Relaxed structures: Fm-3m Rh(111) on P63/mmc Tl(0001)

7 cells of Rh(111) on 4 of Tl(0001), with [3-1-2] along [11-20]; the film is strained by −1.4% and −1.4% in the plane and +0.9% along its normal. The learned potential PET-MAD placed the film on the substrate, for up to three pairs of terminations. DFT then relaxed up to 6 Å on each side of the interface, with the rest of the substrate held and the rest of the film rigid, and the same atoms of each slab alone.

The interface (Rh42Tl20), relaxed in r2SCAN+rVV10:
62
Lattice="6.9977 0 0 -3.4989 6.0602 0 0 0 38.4" pbc="T T F"
Tl 1.748 1.008 6.931
Tl 5.247 1.008 6.931
Tl -0.001 4.038 6.931
Tl 3.498 4.038 6.931
Tl -0.001 2.016 9.741
Tl 3.498 2.016 9.741
Tl -1.75 5.046 9.741
Tl 1.749 5.046 9.741
Tl 1.749 1.01 12.501
Tl 5.248 1.01 12.501
Tl 0 4.04 12.501
Tl 3.499 4.04 12.501
Tl -0.041 1.941 15.316
Tl 3.46 2.058 15.314
Tl 1.612 5.047 15.305
Tl -1.816 5.032 15.351
Tl 1.891 1.037 18.08
Tl 5.125 1.028 18.118
Tl -0.176 3.79 18.083
Tl 3.199 4.237 18.072
Rh 1.585 3.05 20.425
Rh 3.58 1.322 20.501
Rh -0.909 2.188 20.507
Rh 2.083 5.639 20.504
Rh 1.068 0.44 20.569
Rh 4.101 3.91 20.573
Rh -0.422 4.802 20.564
Rh -0.423 0.74 22.717
Rh 2.079 1.61 22.703
Rh 4.583 2.463 22.717
Rh 0.091 3.337 22.703
Rh 2.578 4.194 22.705
Rh -1.916 5.067 22.733
Rh 0.588 5.937 22.717
Rh 2.58 0.164 24.909
Rh 5.08 1.029 24.915
Rh 0.58 1.895 24.904
Rh 3.08 2.757 24.904
Rh -1.417 3.625 24.909
Rh 1.082 4.492 24.904
Rh 3.579 5.355 24.909
Rh 1.079 0.445 27.124
Rh 3.578 1.311 27.124
Rh -0.921 2.176 27.124
Rh 1.579 3.042 27.124
Rh 4.078 3.908 27.124
Rh -0.421 4.774 27.124
Rh 2.078 5.639 27.124
Rh -0.417 0.726 29.302
Rh 2.083 1.592 29.302
Rh 4.582 2.458 29.302
Rh 0.083 3.323 29.302
Rh 2.582 4.189 29.302
Rh -1.916 5.055 29.302
Rh 0.583 5.921 29.302
Rh 2.582 0.151 31.466
Rh 5.081 1.016 31.466
Rh 0.583 1.882 31.466
Rh 3.082 2.748 31.466
Rh -1.417 3.614 31.466
Rh 1.082 4.479 31.466
Rh 3.582 5.345 31.466

The strained slab of Fm-3m Rh(111) alone (Rh42), relaxed in r2SCAN+rVV10:
42
Lattice="6.9977 0 0 -3.4989 6.0602 0 0 0 24" pbc="T T F"
Rh 1.085 0.452 6.55
Rh 3.585 1.318 6.55
Rh -0.914 2.184 6.55
Rh 1.585 3.049 6.55
Rh 4.085 3.915 6.55
Rh -0.414 4.781 6.55
Rh 2.085 5.646 6.55
Rh -0.416 0.742 8.712
Rh 2.083 1.607 8.713
Rh 4.582 2.473 8.712
Rh 0.084 3.339 8.712
Rh 2.584 4.205 8.712
Rh -1.915 5.07 8.712
Rh 0.584 5.936 8.712
Rh 2.583 0.167 10.893
Rh 5.082 1.033 10.893
Rh 0.583 1.898 10.893
Rh 3.082 2.764 10.893
Rh -1.416 3.63 10.893
Rh 1.083 4.495 10.893
Rh 3.582 5.361 10.893
Rh 1.082 0.458 13.109
Rh 3.581 1.324 13.109
Rh -0.917 2.189 13.109
Rh 1.582 3.055 13.109
Rh 4.081 3.921 13.109
Rh -0.418 4.787 13.109
Rh 2.082 5.652 13.109
Rh -0.413 0.739 15.287
Rh 2.086 1.605 15.287
Rh 4.585 2.471 15.287
Rh 0.086 3.336 15.287
Rh 2.586 4.202 15.287
Rh -1.913 5.068 15.287
Rh 0.586 5.934 15.287
Rh 2.585 0.164 17.45
Rh 5.084 1.03 17.45
Rh 0.586 1.895 17.45
Rh 3.085 2.761 17.45
Rh -1.414 3.627 17.45
Rh 1.086 4.492 17.45
Rh 3.585 5.358 17.45
